Relaxed point defects in Mg2CuGaS4 (Pmn21)

Each is one defect in a periodic cell, named by the atoms that it adds and removes. Nearby atoms may have rearranged, and its site needn't be the most stable one. Unless it was free, the lattice is the bulk crystal's, which may come from another functional.

One interstitial Ga atom (Cu8Ga9Mg16S32, charge +1), relaxed in r2SCAN:
65
Lattice="7.7609 6.7055 -6.3443 7.7609 -6.7055 -6.3443 -7.7609 6.7055 -6.3443" pbc="T T T"
S 7.761 5.709 -16.726
Mg 5.827 4.528 -15.853
Mg 9.697 4.529 -15.854
S 3.967 0.937 -13.573
S 11.557 0.939 -13.574
S 7.763 1.046 -13.563
S 3.88 7.691 -13.529
S 2.014 4.524 -13.426
S 5.815 4.523 -13.405
S 9.71 4.525 -13.407
S 1.975 11.247 -13.4
Mg 2.053 2.074 -12.764
Mg 5.834 2.192 -12.666
Mg 9.69 2.193 -12.666
Ga 3.923 5.582 -12.685
Cu 7.762 5.611 -12.692
Mg 1.97 8.916 -12.675
Ga 0.001 3.541 -11.678
S 3.88 -1.051 -10.4
S 11.644 -1.052 -10.399
S 7.762 -0.971 -10.359
S 3.893 5.647 -10.408
S 7.761 5.711 -10.388
S 0.003 5.736 -10.326
S -1.968 2.152 -10.221
S 1.97 2.152 -10.222
S 5.842 2.187 -10.224
S 9.682 2.188 -10.224
S -1.923 8.892 -10.231
S 1.924 8.891 -10.229
Mg 5.832 -2.186 -9.547
Mg 9.692 -2.186 -9.544
Ga 0.002 1.092 -9.503
Cu 3.931 1.069 -9.479
Ga 7.762 1.149 -9.533
Cu 11.594 1.07 -9.48
Mg 5.841 4.53 -9.503
Mg 9.683 4.531 -9.505
Cu 3.872 7.79 -9.535
Ga 0 7.914 -9.485
Mg -1.994 4.532 -9.433
Mg 1.998 4.53 -9.432
S 7.76 -5.687 -7.252
S 0.001 1.048 -7.233
S 3.883 0.986 -7.183
S 7.763 1.144 -7.246
S 5.749 -2.181 -7.084
S 5.786 4.541 -7.053
S -1.943 4.493 -7.014
S 1.944 4.493 -7.013
Mg 5.708 -4.629 -6.418
Cu 7.762 -0.937 -6.409
Ga 3.841 -1.123 -6.341
Mg -1.945 2.151 -6.312
Mg 1.946 2.151 -6.312
Mg 5.795 2.21 -6.331
Ga -3.861 5.55 -6.33
Cu 0.001 5.614 -6.327
Ga 3.862 5.551 -6.33
Cu 7.761 5.597 -6.347
S 3.871 -1.058 -4.064
S -1.921 2.164 -3.865
S 1.924 2.165 -3.865
Ga 0.001 1.109 -3.189
Cu 3.891 1.084 -3.19

One interstitial Ga atom (Cu8Ga9Mg16S32, charge +2, atomic moments summing to 0.8 μB), loosely relaxed in r2SCAN:
65
Lattice="7.7609 6.7055 -6.3443 7.7609 -6.7055 -6.3443 -7.7609 6.7055 -6.3443" pbc="T T T"
S 7.762 5.679 -16.714
Mg 5.826 4.486 -15.85
Mg 9.698 4.486 -15.85
S 7.762 1.016 -13.588
S 3.899 7.689 -13.56
S 2.031 4.493 -13.43
S 5.824 4.5 -13.403
S 9.699 4.501 -13.403
S 1.952 11.241 -13.399
Mg 2.125 2.067 -12.857
Mg 5.858 2.169 -12.653
Mg 9.667 2.17 -12.653
Ga 3.941 5.576 -12.7
Cu 7.761 5.595 -12.673
Mg 1.954 8.889 -12.712
Cu 0.001 12.333 -12.679
Ga 0.002 3.417 -11.571
S 3.85 -1.036 -10.4
S 7.762 -0.983 -10.369
S 11.673 -1.035 -10.399
S 3.897 5.639 -10.426
S 7.762 5.742 -10.368
S -1.871 2.203 -10.291
S 1.874 2.202 -10.291
S 0.001 5.679 -10.302
S -1.92 8.863 -10.262
S 1.922 8.863 -10.262
S 5.857 2.192 -10.207
S 9.667 2.193 -10.207
Mg 5.82 -2.172 -9.56
Mg 9.704 -2.172 -9.559
Ga 0.001 1.023 -9.455
Cu 3.927 1.082 -9.507
Ga 7.762 1.116 -9.51
Cu 11.599 1.085 -9.51
Mg 5.849 4.543 -9.504
Mg 9.675 4.543 -9.505
Cu 3.855 7.772 -9.545
Ga 0.001 7.905 -9.505
Mg -2.018 4.569 -9.386
Mg 2.02 4.569 -9.385
S 7.762 -5.635 -7.197
S 0.002 1.032 -7.21
S 3.865 0.984 -7.214
S 7.762 1 -7.216
S -3.742 7.599 -7.245
S 3.745 7.6 -7.245
S 5.731 -2.212 -7.088
S 5.811 4.535 -7.054
S -1.947 4.46 -6.983
S 1.948 4.46 -6.983
Mg 5.638 -4.637 -6.512
Ga 3.822 -1.129 -6.357
Cu 7.76 -1.141 -6.377
Mg 5.81 2.183 -6.367
Mg -1.947 2.128 -6.275
Mg 1.95 2.129 -6.274
Ga -3.87 5.518 -6.328
Ga 3.872 5.518 -6.328
Cu 0.001 5.601 -6.331
S 3.866 -1.067 -4.082
S -1.935 2.167 -3.831
S 1.937 2.167 -3.831
Ga 0.001 1.138 -3.168
Cu 3.908 1.066 -3.201

S in place of one Cu atom (Cu7Ga8Mg16S33, charge +1), loosely relaxed in r2SCAN:
64
Lattice="7.7609 6.7055 -6.3443 7.7609 -6.7055 -6.3443 -7.7609 6.7055 -6.3443" pbc="T T T"
S 7.756 5.717 -16.727
Mg 5.829 4.514 -15.899
Mg 9.699 4.542 -15.885
S 3.905 0.997 -13.565
S 11.609 0.968 -13.54
S 3.907 7.728 -13.544
S 5.825 4.537 -13.433
S 9.617 4.542 -13.429
S 1.966 11.29 -13.423
S 2.173 4.455 -13.306
Mg 5.831 2.18 -12.711
Mg 9.69 2.189 -12.72
Cu 7.722 5.645 -12.685
Mg 1.951 8.953 -12.748
Mg 1.963 2.066 -12.63
Ga 4.047 5.683 -12.613
S 0.119 4.894 -12.351
S 11.633 -1.05 -10.382
S 3.879 -1.037 -10.435
S 7.745 -0.938 -10.357
S 3.928 5.685 -10.356
S 7.772 5.755 -10.378
S 5.832 2.215 -10.269
S 9.691 2.206 -10.274
S 0.086 5.596 -10.335
S -1.928 8.861 -10.286
S 1.97 8.894 -10.283
S -1.926 2.134 -10.226
S 1.927 2.117 -10.211
Ga 0.031 7.96 -9.6
Mg 5.813 -2.148 -9.537
Mg 9.663 -2.132 -9.519
Ga -0.007 1.107 -9.491
Cu 3.919 1.087 -9.512
Cu 11.613 1.096 -9.512
Ga 7.761 1.209 -9.524
Mg -2.022 4.436 -9.517
Mg 5.882 4.537 -9.484
Mg 9.687 4.538 -9.521
Cu 3.919 7.834 -9.488
Mg 2.101 4.39 -9.442
S 7.766 1.215 -7.293
S 0.002 7.733 -7.33
S 7.743 -5.619 -7.235
S 3.836 1.005 -7.204
S -0.008 1.083 -7.213
S 5.51 -2.278 -7.095
S -1.949 4.563 -7.088
S 1.948 4.53 -7.036
S 5.781 4.562 -7.043
Mg 5.797 2.205 -6.408
Ga -3.871 5.596 -6.368
Mg 5.77 -4.578 -6.316
Ga 3.727 -1.087 -6.343
Mg -1.936 2.241 -6.337
Mg 1.935 2.202 -6.296
Cu -0.001 5.63 -6.332
Ga 3.861 5.578 -6.325
Cu 7.754 5.644 -6.349
S 3.87 -1.028 -4.07
S -1.908 2.211 -3.892
S 1.916 2.221 -3.845
Cu 3.867 1.106 -3.176
Ga -0.003 1.156 -3.169

S in place of one Mg atom (Cu8Ga8Mg15S33, charge +2), loosely relaxed in r2SCAN:
64
Lattice="7.7609 6.7055 -6.3443 7.7609 -6.7055 -6.3443 -7.7609 6.7055 -6.3443" pbc="T T T"
S 7.775 5.719 -16.756
Mg 5.841 4.526 -15.869
Mg 9.7 4.514 -15.868
S 7.774 1.017 -13.556
S 3.874 7.652 -13.552
S 11.623 0.955 -13.537
S 5.818 4.506 -13.406
S 9.715 4.511 -13.425
S 1.968 11.193 -13.418
S 1.913 4.547 -13.154
Mg 5.828 2.151 -12.67
Mg 9.71 2.173 -12.676
Cu 7.777 5.628 -12.718
Mg 1.959 8.873 -12.663
Ga 4.037 5.624 -12.584
S 2 2.564 -12.41
S 11.618 -1.087 -10.359
S 3.855 -1.017 -10.431
S 7.76 5.682 -10.42
S 7.778 -1.024 -10.337
S -1.947 2.188 -10.268
S 1.99 2.32 -10.263
S -0.026 5.726 -10.34
S 3.946 5.668 -10.34
S 5.864 2.163 -10.221
S 9.69 2.155 -10.222
S -1.925 8.884 -10.223
S 1.905 8.871 -10.22
Mg 5.798 -2.189 -9.553
Ga -0.087 1.103 -9.579
Mg 9.677 -2.266 -9.506
Cu 3.88 1.119 -9.517
Ga 7.781 1.099 -9.519
Cu 11.645 1.078 -9.522
Mg -1.955 4.525 -9.489
Mg 5.878 4.492 -9.467
Mg 9.687 4.504 -9.526
Ga -0.015 7.846 -9.485
Cu 3.866 7.831 -9.493
Mg 1.945 4.708 -9.42
S 0.023 1.055 -7.314
S -3.762 7.614 -7.32
S 3.862 0.986 -7.223
S 7.785 1.019 -7.227
S 5.787 -2.186 -7.091
S -1.953 4.512 -7.047
S 1.965 4.502 -7.015
S 5.79 4.494 -7.021
Mg 5.794 -4.532 -6.386
Ga 3.859 -1.147 -6.38
Mg -1.939 2.168 -6.368
Ga -3.889 5.56 -6.369
Cu 7.75 5.587 -6.414
Cu 7.684 -1.071 -6.307
Mg 5.817 2.139 -6.332
Mg 1.943 2.163 -6.319
Cu 0.002 5.58 -6.324
Ga 3.877 5.565 -6.305
S 3.87 -1.078 -4.097
S 1.895 2.12 -3.875
S -1.941 2.168 -3.919
Ga -0.054 1.071 -3.189
Cu 3.867 1.056 -3.196
S -0.109 0.927 -0.942

S in place of one Mg atom (Cu8Ga8Mg15S33, charge -2), loosely relaxed in r2SCAN:
64
Lattice="7.7609 6.7055 -6.3443 7.7609 -6.7055 -6.3443 -7.7609 6.7055 -6.3443" pbc="T T T"
S 7.76 5.76 -16.739
Mg 5.834 4.55 -15.863
Mg 9.676 4.552 -15.867
Cu 3.902 7.813 -15.826
S 11.667 1.046 -13.518
S 7.646 1.165 -13.524
S 1.871 4.64 -13.48
S 3.87 7.731 -13.521
S 5.732 4.518 -13.428
S 9.714 4.519 -13.414
S 1.92 11.163 -13.394
Ga 3.763 5.55 -12.766
Mg 9.682 2.184 -12.689
Cu 7.707 5.488 -12.658
Mg 5.576 2.229 -12.564
Mg 1.945 8.856 -12.614
S 3.163 1.831 -12.183
S 3.907 -1.173 -10.476
S 11.632 -1.038 -10.372
S 3.865 5.669 -10.444
S 7.751 5.69 -10.363
S -0.061 5.795 -10.359
S 7.765 -0.961 -10.348
S -1.935 2.155 -10.285
S -1.989 8.924 -10.264
S 9.722 2.169 -10.234
S 1.858 8.888 -10.165
S 5.956 2.224 -10.141
Cu 3.841 1.122 -10.021
S 1.83 2.304 -9.554
Mg -1.926 4.476 -9.551
Mg 9.688 -2.253 -9.522
Mg 5.862 -2.186 -9.48
Ga 7.823 1.143 -9.463
Mg 9.664 4.502 -9.498
Mg 5.803 4.565 -9.492
Mg 1.89 4.681 -9.477
Cu 3.858 7.786 -9.492
Ga -0.105 7.888 -9.464
Ga -0.074 1.136 -9.427
S -3.768 7.437 -7.444
S 7.926 -5.599 -7.309
S 3.93 0.908 -7.271
S -0.133 0.921 -7.152
S 7.754 1.112 -7.188
S -1.884 4.438 -7.097
S 5.809 -2.195 -7.036
S 5.766 4.569 -7.04
S 1.943 4.703 -7.018
Mg 1.905 2.219 -6.821
Mg 5.976 -4.575 -6.417
Mg 5.759 2.202 -6.376
Ga -3.855 5.398 -6.417
Cu 7.727 5.731 -6.392
Ga 3.885 -1.146 -6.349
Cu 7.754 -1.044 -6.347
Mg -1.968 2.148 -6.265
Ga 3.877 5.646 -6.304
Cu -0.047 5.725 -6.31
S 1.845 2.198 -4.172
S 3.863 -1.089 -4.06
S -1.934 2.181 -3.845
Cu 3.7 1.137 -3.351
Ga 0.036 1.13 -3.179

S in place of one Mg atom (Cu8Ga8Mg15S33, charge +1, atomic moments summing to 0.8 μB), relaxed in r2SCAN:
64
Lattice="7.7609 6.7055 -6.3443 7.7609 -6.7055 -6.3443 -7.7609 6.7055 -6.3443" pbc="T T T"
S 7.767 5.721 -16.756
Mg 5.837 4.535 -15.852
Mg 9.695 4.516 -15.881
S 7.749 1.049 -13.552
S 3.886 7.685 -13.552
S 11.629 0.967 -13.525
S 5.781 4.504 -13.4
S 9.704 4.513 -13.436
S 1.952 11.171 -13.415
S 1.919 4.576 -13.203
Mg 5.752 2.147 -12.677
Mg 9.702 2.179 -12.681
Cu 7.752 5.615 -12.73
Mg 1.954 8.854 -12.66
Ga 3.962 5.627 -12.621
S 2.416 2.644 -12.284
S 11.61 -1.091 -10.352
S 3.857 -1.028 -10.442
S 3.921 5.672 -10.359
S 7.752 5.681 -10.421
S 7.778 -1.023 -10.336
S -1.947 2.18 -10.278
S -0.033 5.73 -10.339
S 5.845 2.15 -10.223
S 9.677 2.154 -10.23
S 1.967 2.306 -10.153
S -1.93 8.896 -10.232
S 1.899 8.866 -10.214
Mg 5.799 -2.19 -9.554
Ga -0.062 1.126 -9.587
Mg 9.672 -2.277 -9.474
Cu 3.86 1.106 -9.496
Ga 7.767 1.104 -9.523
Cu 11.639 1.08 -9.523
Mg -1.954 4.509 -9.494
Mg 5.853 4.492 -9.504
Mg 9.672 4.498 -9.526
Ga -0.03 7.848 -9.483
Cu 3.869 7.824 -9.486
Mg 1.939 4.695 -9.417
S -3.774 7.565 -7.36
S 0.024 1.044 -7.308
S 3.87 0.975 -7.2
S 7.772 1.028 -7.231
S 5.784 -2.189 -7.097
S -1.948 4.485 -7.048
S 1.956 4.519 -7.004
S 5.775 4.504 -7.044
Mg 5.836 -4.542 -6.398
Ga 3.857 -1.165 -6.384
Ga -3.889 5.543 -6.385
Cu 7.735 5.604 -6.429
Cu 7.678 -1.071 -6.311
Mg 5.816 2.149 -6.336
Mg -1.923 2.151 -6.35
Mg 1.94 2.163 -6.328
Cu -0.014 5.605 -6.321
Ga 3.869 5.578 -6.295
S 3.865 -1.109 -4.107
S 1.892 2.123 -3.887
S -1.937 2.166 -3.905
Cu 3.875 1.036 -3.257
Ga -0.047 1.067 -3.166
S -0.046 0.962 -0.936

S in place of one Mg atom (Cu8Ga8Mg15S33, charge -1, atomic moments summing to 0.8 μB), relaxed in r2SCAN:
64
Lattice="7.7609 6.7055 -6.3443 7.7609 -6.7055 -6.3443 -7.7609 6.7055 -6.3443" pbc="T T T"
S 7.763 5.757 -16.748
Mg 9.665 4.547 -15.86
Mg 5.828 4.56 -15.878
Cu 3.886 7.814 -15.837
S 11.674 1.034 -13.516
S 7.672 1.147 -13.535
S 3.855 7.727 -13.532
S 5.747 4.543 -13.439
S 9.717 4.523 -13.41
S 1.911 4.562 -13.427
S 1.906 11.171 -13.403
Mg 9.7 2.182 -12.692
Cu 7.719 5.509 -12.653
Cu 0.031 5.622 -12.707
Ga 3.792 5.569 -12.747
Mg 5.658 2.263 -12.61
Mg 1.929 8.854 -12.63
S 3.141 1.878 -12.185
S 3.89 -1.116 -10.477
S 11.617 -1.041 -10.371
S 3.875 5.679 -10.438
S 7.742 5.695 -10.363
S -0.055 5.785 -10.364
S 7.758 -0.982 -10.345
S -1.936 2.155 -10.277
S -1.973 8.919 -10.25
S 5.924 2.208 -10.171
S 9.695 2.169 -10.238
S 1.869 8.894 -10.181
Cu 3.789 1.166 -9.987
S 1.829 2.309 -9.574
Mg 9.686 -2.265 -9.504
Mg 5.846 -2.188 -9.48
Ga 7.809 1.119 -9.48
Mg -1.927 4.477 -9.55
Mg 9.656 4.502 -9.512
Mg 5.8 4.565 -9.485
Mg 1.903 4.706 -9.462
Cu 3.858 7.795 -9.486
Ga -0.08 7.881 -9.472
Ga -0.087 1.116 -9.431
S -3.745 7.472 -7.403
S 7.927 -5.601 -7.311
S 3.933 0.921 -7.289
S -0.129 0.939 -7.157
S 7.747 1.073 -7.204
S -1.909 4.46 -7.09
S 5.805 -2.198 -7.035
S 5.764 4.552 -7.037
S 1.936 4.685 -7.01
Mg 1.906 2.217 -6.772
Mg 5.972 -4.583 -6.41
Ga 3.885 -1.147 -6.357
Mg 5.774 2.194 -6.363
Ga -3.881 5.386 -6.418
Cu 7.711 5.733 -6.402
Mg -1.981 2.15 -6.274
Ga 3.872 5.637 -6.301
Cu -0.047 5.711 -6.306
S 3.864 -1.085 -4.063
S 1.859 2.189 -4.146
S -1.946 2.187 -3.853
Cu 3.736 1.128 -3.353
Ga 0.023 1.134 -3.183

S in place of one Ga atom (Cu8Ga7Mg16S33, charge +1), loosely relaxed in r2SCAN:
64
Lattice="7.7609 6.7055 -6.3443 7.7609 -6.7055 -6.3443 -7.7609 6.7055 -6.3443" pbc="T T T"
S 7.766 5.705 -16.783
Mg 5.813 4.525 -15.863
Mg 9.715 4.519 -15.863
S 3.895 0.977 -13.552
S 7.764 1.043 -13.576
S 11.63 0.975 -13.554
S 3.851 7.675 -13.541
S 1.962 4.506 -13.391
S 5.802 4.541 -13.412
S 9.724 4.541 -13.413
S 1.965 11.238 -13.398
Mg 1.975 2.164 -12.682
Mg 5.822 2.185 -12.7
Mg 9.705 2.184 -12.699
Cu 0.001 5.604 -12.687
Ga 3.87 5.563 -12.683
Cu 7.764 5.627 -12.676
Mg 1.933 8.886 -12.676
Cu 0.001 12.319 -12.688
S 3.903 -1.066 -10.407
S 11.622 -1.066 -10.406
S 7.762 -0.989 -10.369
S 0.001 5.703 -10.373
S 3.89 5.662 -10.406
S 7.763 5.737 -10.381
S -2.128 2.178 -10.2
S 2.122 2.168 -10.196
S 5.878 2.197 -10.245
S 9.646 2.198 -10.245
S -1.909 8.887 -10.226
S 1.913 8.882 -10.227
Mg 5.846 -2.199 -9.506
Mg 9.68 -2.195 -9.502
Cu 3.988 1.082 -9.519
Ga 7.762 1.118 -9.511
Cu 11.537 1.084 -9.52
S 0.013 1.25 -9.484
Mg -1.949 4.547 -9.509
Mg 1.95 4.547 -9.507
Mg 5.832 4.533 -9.51
Mg 9.696 4.534 -9.512
Ga 0.001 7.821 -9.511
Cu 3.877 7.808 -9.524
S 0.007 1.012 -7.263
S 7.76 -5.64 -7.233
S 3.914 0.971 -7.196
S 7.762 1.041 -7.232
S 5.802 -2.196 -7.05
S -1.955 4.524 -7.062
S 1.958 4.523 -7.062
S 5.8 4.532 -7.052
Mg -1.999 2.192 -6.356
Mg 5.785 -4.537 -6.334
Ga 3.895 -1.142 -6.339
Mg 2.007 2.194 -6.348
Mg 5.833 2.181 -6.33
Ga -3.866 5.576 -6.346
Cu 0.002 5.613 -6.333
Ga 3.87 5.576 -6.345
S 3.874 -1.038 -4.062
S -1.912 2.168 -3.909
S 1.915 2.172 -3.902
Ga 0.001 1.145 -3.178
Cu 3.887 1.107 -3.178

Cu in place of one S atom (Cu9Ga8Mg16S31, charge +1), loosely relaxed in r2SCAN:
64
Lattice="7.7609 6.7055 -6.3443 7.7609 -6.7055 -6.3443 -7.7609 6.7055 -6.3443" pbc="T T T"
S 7.761 5.7 -16.734
Mg 5.843 4.483 -15.878
Mg 9.679 4.482 -15.878
S 3.896 1.003 -13.557
S 11.626 1.002 -13.557
S 3.895 7.709 -13.559
S 7.761 1.083 -13.466
S 5.799 4.531 -13.419
S 9.722 4.531 -13.418
S 1.991 11.247 -13.404
S 1.984 4.507 -13.343
Mg 1.944 2.133 -12.688
Ga 3.918 5.607 -12.692
Cu 7.761 5.603 -12.688
Mg 1.986 8.913 -12.667
Mg 5.793 2.208 -12.644
Mg 9.729 2.208 -12.644
S 3.878 -1.069 -10.421
S 11.643 -1.068 -10.421
S 3.851 5.665 -10.413
S 7.761 5.714 -10.38
S -1.904 2.169 -10.242
S 1.903 2.17 -10.242
S 5.829 2.192 -10.196
S 9.693 2.192 -10.196
S -1.889 8.822 -10.228
S 1.89 8.822 -10.228
S 7.761 -0.99 -10.124
Mg -1.872 4.527 -9.651
Mg 1.872 4.528 -9.652
Ga 0 7.651 -9.595
Mg 5.776 -2.222 -9.464
Mg 9.746 -2.222 -9.464
Ga 0 1.098 -9.523
Cu 3.87 1.076 -9.527
Cu 11.652 1.077 -9.527
Ga 7.761 1.206 -9.471
Mg 5.812 4.546 -9.507
Mg 9.709 4.546 -9.507
Cu 3.88 7.813 -9.528
Cu -0.001 5.724 -8.317
S 7.761 -5.654 -7.271
S 0 1.038 -7.246
S 3.867 1.004 -7.214
S 7.761 1.117 -7.179
S 5.77 4.542 -7.059
S -1.89 4.576 -7.117
S 1.89 4.575 -7.117
S 5.777 -2.198 -6.999
Cu 7.76 -1.133 -6.912
Mg -1.924 2.204 -6.377
Mg 1.924 2.204 -6.377
Ga -3.859 5.605 -6.365
Ga 3.859 5.605 -6.365
Cu 7.761 5.621 -6.356
Mg 5.817 -4.572 -6.344
Ga 3.843 -1.098 -6.348
Mg 5.775 2.208 -6.322
Cu 0.001 5.637 -5.965
S 3.91 -1.042 -4.068
S -1.923 2.18 -3.919
S 1.923 2.18 -3.92
Ga 0 1.133 -3.211
Cu 3.881 1.107 -3.184

Cu in place of one S atom (Cu9Ga8Mg16S31, charge +3), loosely relaxed in r2SCAN:
64
Lattice="7.7609 6.7055 -6.3443 7.7609 -6.7055 -6.3443 -7.7609 6.7055 -6.3443" pbc="T T T"
S 7.749 5.747 -16.742
Mg 9.693 4.442 -15.916
Mg 5.805 4.462 -15.92
S 7.755 1.083 -13.657
Mg 2.043 2.234 -13.706
S 4.01 0.962 -13.556
S 11.625 1 -13.593
S 3.914 7.719 -13.584
S 5.815 4.541 -13.479
S 9.785 4.49 -13.44
S 1.966 4.605 -13.434
S 1.97 11.245 -13.382
Ga 3.908 5.597 -12.766
Mg 9.688 2.119 -12.673
Mg 5.86 2.224 -12.677
Cu 7.661 5.615 -12.664
Mg 1.954 8.883 -12.739
S 3.983 5.653 -10.495
S 3.825 -1.028 -10.405
S 11.683 -0.991 -10.406
S 7.73 -0.915 -10.42
S 7.79 5.745 -10.401
S -0.031 5.753 -10.418
S -2.013 2.31 -10.338
S 1.884 8.841 -10.288
S -1.995 8.881 -10.321
S 5.885 2.232 -10.237
S 9.703 2.212 -10.245
Cu 3.837 7.758 -9.554
Ga -0.095 7.886 -9.595
Mg 5.826 -2.12 -9.541
Mg 9.671 -1.992 -9.537
Cu 11.654 1.146 -9.533
Ga 7.796 1.174 -9.538
Mg 9.699 4.537 -9.486
Mg 5.871 4.554 -9.503
Ga -0.652 0.897 -9.411
Mg -1.909 4.606 -9.423
Cu 4.373 0.846 -9.337
Mg 2.003 5.45 -9.25
Cu 1.829 -0.005 -7.417
S 7.758 1.079 -7.27
S -0.036 1.185 -7.277
S 7.762 -5.686 -7.236
S 3.844 0.99 -7.162
S 5.872 -2.141 -7.09
S 5.812 4.574 -7.071
S -1.944 4.526 -7.003
S 1.984 4.609 -7.02
Mg 5.82 -4.494 -6.469
Cu 7.783 -1.04 -6.369
Mg 5.853 2.249 -6.406
Cu 7.779 5.583 -6.36
Cu -0.016 5.686 -6.367
Ga 3.998 -1.208 -6.276
Ga -3.875 5.578 -6.347
Ga 3.931 5.63 -6.322
Mg -2.041 2.233 -6.232
Mg 1.991 2.378 -6.197
S 3.888 -1.046 -4.04
S -1.968 2.214 -3.828
S 1.882 2.255 -3.749
Ga -0.093 1.113 -3.17
Cu 3.878 1.082 -3.17

Cu in place of one S atom (Cu9Ga8Mg16S31, charge -1), loosely relaxed in r2SCAN:
64
Lattice="7.7609 6.7055 -6.3443 7.7609 -6.7055 -6.3443 -7.7609 6.7055 -6.3443" pbc="T T T"
S 7.761 5.678 -16.694
Mg 5.86 4.368 -15.884
Mg 9.662 4.367 -15.885
Cu 3.903 7.786 -15.846
S 3.845 0.997 -13.545
S 11.677 0.997 -13.545
S 3.895 7.697 -13.537
S 7.76 1.07 -13.37
S 5.772 4.545 -13.413
S 9.75 4.545 -13.413
S 1.965 11.254 -13.404
S 1.891 4.582 -13.346
Mg 1.939 2.209 -12.666
Mg 5.792 2.188 -12.723
Mg 9.73 2.188 -12.724
Ga 3.857 5.584 -12.672
Cu 7.761 5.612 -12.678
Mg 1.961 8.904 -12.675
Cu 0 12.325 -12.666
Ga -0.001 7.063 -10.622
S 3.836 -1.077 -10.366
S 11.686 -1.078 -10.366
S 3.787 5.611 -10.387
S 7.761 5.705 -10.353
S 5.768 2.206 -10.281
S 9.753 2.206 -10.281
S -1.87 8.761 -10.273
S 1.869 8.761 -10.274
S 7.761 -0.981 -10.196
S -1.889 2.19 -10.212
S 1.888 2.191 -10.211
Ga 7.761 1.252 -9.649
Mg 5.8 -2.181 -9.462
Mg 9.722 -2.18 -9.462
Ga 0 1.087 -9.502
Cu 3.856 1.08 -9.501
Mg 5.78 4.527 -9.511
Mg 9.741 4.528 -9.511
Mg -1.726 4.554 -9.523
Mg 1.725 4.555 -9.523
Cu -3.839 7.792 -9.542
Cu 3.838 7.793 -9.543
Cu -0.002 6.061 -8.437
S 7.76 1.264 -7.41
S 7.761 -5.639 -7.217
S 3.866 0.992 -7.192
S 0 1.063 -7.211
S 5.796 4.548 -7.06
S 5.87 -2.124 -7.002
S -1.975 4.55 -7.001
S 1.976 4.55 -7.002
Mg 5.823 -4.497 -6.323
Ga 3.904 -1.121 -6.328
Cu 7.761 -0.825 -6.344
Mg -1.952 2.2 -6.312
Mg 1.952 2.2 -6.313
Mg 5.799 2.198 -6.33
Ga -3.898 5.594 -6.313
Ga 3.899 5.595 -6.313
Cu 0.003 5.622 -6.069
S 3.974 -1.095 -4.043
S -1.923 2.173 -3.855
S 1.923 2.174 -3.856
Ga 0 1.126 -3.16

Cu in place of one S atom (Cu9Ga8Mg16S31, charge -3), relaxed in r2SCAN:
64
Lattice="7.7609 6.7055 -6.3443 7.7609 -6.7055 -6.3443 -7.7609 6.7055 -6.3443" pbc="T T T"
S 7.759 5.72 -16.74
Mg 5.771 4.651 -15.831
Mg 9.748 4.655 -15.831
Cu 3.852 7.769 -15.827
S 2.08 4.346 -13.542
S 3.78 7.71 -13.524
S 7.758 1.203 -13.373
S 5.786 4.655 -13.39
S 9.727 4.656 -13.39
S 1.969 11.148 -13.41
Mg 5.716 2.267 -12.753
Mg 9.8 2.267 -12.753
Cu -0.011 4.76 -12.651
Ga 3.82 5.59 -12.676
Mg 1.947 2.099 -12.643
Cu 7.756 5.676 -12.62
Mg 1.815 8.804 -12.487
Cu -0.001 6.07 -10.782
S 3.932 -1.035 -10.472
S 11.584 -1.039 -10.469
S 5.57 2.308 -10.395
S 9.943 2.307 -10.394
S 3.697 5.681 -10.408
S 7.758 -0.845 -10.278
S 7.757 5.666 -10.317
S -1.946 2.102 -10.203
S 1.937 2.104 -10.202
S -1.997 9.069 -10.071
S 1.998 9.073 -10.07
Mg -1.597 4.517 -9.701
Mg 1.59 4.519 -9.694
Mg 5.899 -2.166 -9.635
Mg 9.614 -2.167 -9.632
Ga -0.004 1.128 -9.552
Cu 3.9 7.844 -9.565
Cu 3.899 1.067 -9.484
Mg 5.694 4.51 -9.545
Mg 9.821 4.51 -9.545
Ga 0.004 7.797 -9.34
Ga 7.756 1.548 -9.161
S 7.758 -5.687 -7.276
S -0.004 1.081 -7.254
S -3.927 7.636 -7.258
S 3.921 7.635 -7.256
S 5.667 -2.363 -7.202
S 3.974 1.005 -7.181
S 5.786 4.442 -7.066
S -1.914 4.542 -7.145
S 1.907 4.543 -7.141
S 7.759 0.538 -6.375
Mg -1.989 2.205 -6.435
Mg 1.983 2.205 -6.434
Ga -3.86 5.528 -6.409
Ga 3.855 5.528 -6.406
Cu 7.758 5.562 -6.384
Mg 5.809 -4.608 -6.3
Ga 3.931 -1.114 -6.332
Cu -0.004 5.683 -6.235
Mg 5.941 2.097 -6.144
S 4.056 -1.025 -4.064
S -1.899 2.159 -3.973
S 1.895 2.159 -3.972
Ga -0.002 1.11 -3.233
Cu 3.86 1.139 -3.222
